Relaxed surfaces of GeSc4Te3 (R-3m)

Miller indices refer to the conventional cell with roughly a = 4.1 Å, c = 39.7 Å. A slab's termination, or an adsorbate's site, needn't be the most stable one. Unless it was free, the lattice is the bulk crystal's, which may come from another functional.

A (01-18) slab (4 Ge, 16 Sc and 12 Te atoms), relaxed in r2SCAN+rVV10 with the first 16 atoms held:
32
Lattice="4.0618 0 0 0 16.4648 0 0 0 23.9192" pbc="T T F"
Sc 2.031 10.257 10.341
Te 0 0.216 10.514
Sc 2.031 2.294 10.528
Ge 0 8.449 10.514
Te 0 12.497 10.467
Sc 2.031 14.603 10.5
Te 0 4.4 10.561
Sc 2.031 6.64 10.687
Sc 0 8.253 13.232
Sc 0 0.29 13.419
Ge 2.031 6.444 13.405
Te 2.031 10.493 13.358
Sc 0 12.599 13.391
Te 2.031 14.677 13.405
Te 2.031 2.396 13.452
Sc 0 4.636 13.578
Te 2.031 2.249 7.378
Te 2.031 14.516 7.419
Te 2.031 6.387 7.48
Ge 2.031 10.423 7.554
Sc 0 12.165 7.67
Sc 0 0.161 7.777
Sc 0 4.324 7.807
Sc 0 8.602 7.877
Sc 2.031 6.291 16.042
Sc 2.031 10.569 16.112
Sc 2.031 14.732 16.142
Sc 2.031 2.728 16.249
Ge 0 4.47 16.366
Te 0 8.506 16.439
Te 0 0.377 16.5
Te 0 12.644 16.542

A (0 1 -1 11) slab (5 Ge, 20 Sc and 15 Te atoms), relaxed in r2SCAN+rVV10 with the first 15 atoms held:
40
Lattice="4.0618 0 0 2.0309 18.6938 0 0 0 27.16" pbc="T T F"
Te 4.062 9.11 11.383
Sc 2.031 11.304 11.854
Ge 4.062 13.117 11.963
Sc 2.031 14.93 12.071
Te 4.062 17.124 12.542
Sc 4.062 0.506 12.901
Te 2.031 2.557 13.236
Sc 4.062 4.608 13.571
Te 2.031 6.683 13.929
Sc 4.062 8.877 14.401
Ge 2.031 10.69 14.509
Sc 4.062 12.503 14.618
Te 2.031 14.697 15.089
Sc 4.062 16.773 15.447
Te 4.062 0.13 15.782
Te 2.031 3.57 7.317
Te 2.031 7.62 7.8
Sc 4.062 5.467 7.998
Sc 4.062 9.533 8.657
Te 2.031 11.609 8.654
Sc 4.062 13.697 9.385
Ge 2.031 15.538 9.353
Sc 4.061 17.241 9.716
Te 4.062 0.839 9.917
Sc 2.031 2.966 10.088
Te 4.062 4.986 10.749
Sc 2.031 7.091 10.787
Sc 2.031 2.094 16.356
Te 4.062 4.224 16.398
Sc 2.031 6.465 16.934
Ge 4.063 8.331 17.112
Sc 2.031 10.18 17.085
Sc 2.032 14.361 17.82
Te 4.063 12.266 17.858
Sc 2.031 18.467 18.507
Te 4.063 16.323 18.568
Sc 4.062 3.895 19.187
Te 2.031 1.704 19.348
Sc 4.061 7.283 19.532
Ge 2.031 5.655 19.692

A (01-15) slab (8 Ge, 32 Sc and 24 Te atoms), relaxed in r2SCAN+rVV10:
64
Lattice="8.1236 0 0 2.0309 14.7469 0 0 0 27.8108" pbc="T T F"
Te 6.091 3.577 7.145
Te 8.123 13.96 7.815
Te 4.061 14.539 7.97
Sc 4.456 1.459 8.106
Sc 7.727 1.46 8.107
Sc 2.093 12.223 8.871
Sc 6.031 12.219 8.873
Ge 4.06 10.483 9.093
Ge 8.126 10.507 9.075
Te 4.073 6.604 9.682
Te 8.114 6.593 9.679
Sc 6.111 8.811 9.743
Sc 2.014 8.799 9.751
Sc 6.087 4.48 9.951
Sc 2.037 4.761 10.459
Te 3.986 2.557 10.644
Te 8.199 2.563 10.642
Sc 6.095 0.476 10.746
Sc 2.028 0.38 10.892
Te 2.01 13.17 11.556
Te 6.113 13.173 11.555
Sc 4.062 10.915 11.842
Sc 8.123 10.891 11.786
Ge 2.037 9.175 12.382
Ge 6.087 9.174 12.377
Sc 4.068 7.403 12.722
Sc 8.118 7.407 12.721
Te 6.093 5.184 12.976
Te 2.031 5.227 13.188
Sc 4.087 3.124 13.436
Sc 8.1 3.125 13.435
Te 2.03 1.102 13.931
Te 6.093 1.059 13.88
Sc 2.055 13.783 14.376
Sc 6.068 13.783 14.375
Te 8.123 11.681 14.623
Te 4.061 11.723 14.835
Sc 2.036 9.501 15.089
Sc 6.087 9.505 15.088
Ge 4.068 7.734 15.434
Ge 8.117 7.733 15.429
Sc 2.031 6.017 16.025
Sc 6.092 5.992 15.969
Te 4.041 3.735 16.256
Te 8.144 3.737 16.255
Sc 6.095 1.781 16.919
Sc 2.029 1.685 17.065
Te 10.079 14.345 17.169
Te 6.168 14.35 17.167
Sc 8.117 12.147 17.352
Sc 4.068 12.428 17.86
Sc 4.044 8.097 18.067
Sc 8.14 8.108 18.06
Te 2.04 10.315 18.131
Te 6.082 10.303 18.129
Ge 2.028 6.401 18.736
Ge 6.095 6.425 18.717
Sc 4.123 4.688 18.938
Sc 8.062 4.685 18.939
Sc 0.396 0.701 19.704
Sc 3.668 0.702 19.704
Te 6.094 2.369 19.841
Te 2.032 2.948 19.996
Te 4.064 13.331 20.666
